Relaxed crystal structures

LiBaF3 (Pm-3m), relaxed in r2SCAN+rVV10:
{"group": "Pm-3m", "cell": {"a": 3.96}, "sites": [["Ba", "1a", 0, 0, 0], ["Li", "1b", 0.5, 0.5, 0.5], ["F", "3c", 0, 0.5, 0.5]]}

HeAlF3 (Pm-3m), relaxed in r2SCAN+rVV10:
{"group": "Pm-3m", "cell": {"a": 3.606}, "sites": [["He", "1a", 0, 0, 0], ["Al", "1b", 0.5, 0.5, 0.5], ["F", "3c", 0, 0.5, 0.5]]}

HeAlF3 (Fd-3m), relaxed in r2SCAN+rVV10:
{"group": "Fd-3m", "origin": 2, "cell": {"a": 9.672}, "sites": [["He", "16d", 0.5, 0.5, 0.5], ["Al", "16c", 0, 0, 0], ["F", "48f", 0.3105, 0.125, 0.125]]}

HeAlF3 (P-62m), relaxed in r2SCAN+rVV10:
{"group": "P-62m", "cell": {"a": 6.991, "c": 3.607}, "sites": [["He", "3g", 0.1666, 0, 0.5], ["Al", "3f", 0.5033, 0, 0], ["F", "3g", 0.5083, 0, 0.5], ["F", "6j", 0.2102, 0.4248, 0]]}
